Relaxed crystal structures

BaIn4 (I4/mmm), relaxed in r2SCAN:
{"group": "I4/mmm", "cell": {"a": 4.995, "c": 12.134}, "sites": [["Ba", "2a", 0, 0, 0], ["In", "4d", 0, 0.5, 0.25], ["In", "4e", 0, 0, 0.3829]]}

KIn4 (I4/mmm), relaxed in r2SCAN:
{"group": "I4/mmm", "cell": {"a": 4.868, "c": 12.658}, "sites": [["K", "2a", 0, 0, 0], ["In", "4d", 0, 0.5, 0.25], ["In", "4e", 0, 0, 0.3875]]}

Zr2InH2 (I4/mmm), relaxed in r2SCAN:
{"group": "I4/mmm", "cell": {"a": 3.81, "c": 9.778}, "sites": [["Zr", "4e", 0, 0, 0.3354], ["In", "2a", 0, 0, 0], ["H", "4d", 0, 0.5, 0.25]]}

Sc2InH2 (I4/mmm), relaxed in r2SCAN:
{"group": "I4/mmm", "cell": {"a": 3.513, "c": 11.456}, "sites": [["Sc", "4e", 0, 0, 0.3425], ["In", "2a", 0, 0, 0], ["H", "4d", 0, 0.5, 0.25]]}

Lu2InH2 (I4/mmm), relaxed in r2SCAN:
{"group": "I4/mmm", "cell": {"a": 3.635, "c": 12.13}, "sites": [["Lu", "4e", 0, 0, 0.3469], ["In", "2a", 0, 0, 0], ["H", "4d", 0, 0.5, 0.25]]}

BaIn2Al2 (I4/mmm), relaxed in r2SCAN:
{"group": "I4/mmm", "cell": {"a": 4.755, "c": 11.828}, "sites": [["Ba", "2a", 0, 0, 0], ["Al", "4d", 0, 0.5, 0.25], ["In", "4e", 0, 0, 0.3778]]}

BaIn2Al2 (I4/mmm), relaxed in r2SCAN:
{"group": "I4/mmm", "cell": {"a": 4.815, "c": 11.493}, "sites": [["Ba", "2a", 0, 0, 0], ["In", "4d", 0, 0.5, 0.25], ["Al", "4e", 0, 0, 0.3856]]}

BaIn2Ga2 (I4/mmm), relaxed in r2SCAN:
{"group": "I4/mmm", "cell": {"a": 4.783, "c": 11.364}, "sites": [["Ba", "2a", 0, 0, 0], ["In", "4d", 0, 0.5, 0.25], ["Ga", "4e", 0, 0, 0.3875]]}

RbIn4 (I4/mmm), relaxed in r2SCAN:
{"group": "I4/mmm", "cell": {"a": 4.963, "c": 12.605}, "sites": [["Rb", "2a", 0, 0, 0], ["In", "4d", 0, 0.5, 0.25], ["In", "4e", 0, 0, 0.3853]]}

Ca2InH2 (I4/mmm), relaxed in PBEsol:
{"group": "I4/mmm", "cell": {"a": 3.645, "c": 14.216}, "sites": [["Ca", "4e", 0, 0, 0.3408], ["In", "2a", 0, 0, 0], ["H", "4d", 0, 0.5, 0.25]]}

Y2InH2 (I4/mmm), relaxed in r2SCAN:
{"group": "I4/mmm", "cell": {"a": 3.75, "c": 12.447}, "sites": [["Y", "4e", 0, 0, 0.3482], ["In", "2a", 0, 0, 0], ["H", "4d", 0, 0.5, 0.25]]}

Co2InP2 (I4/mmm), relaxed in PBEsol:
{"group": "I4/mmm", "cell": {"a": 3.563, "c": 12.75}, "sites": [["P", "4e", 0, 0, 0.348], ["In", "2a", 0, 0, 0], ["Co", "4d", 0, 0.5, 0.25]]}

BaIn2Al2 (P4/nmm), no spin, relaxed in r2SCAN:
{"group": "P4/nmm", "origin": 2, "cell": {"a": 4.769, "c": 11.736}, "sites": [["Ba", "2c", 0.25, 0.25, 0.2656], ["In", "2a", 0.75, 0.25, 0], ["In", "2c", 0.25, 0.25, 0.85], ["Al", "2b", 0.75, 0.25, 0.5], ["Al", "2c", 0.25, 0.25, 0.6153]]}
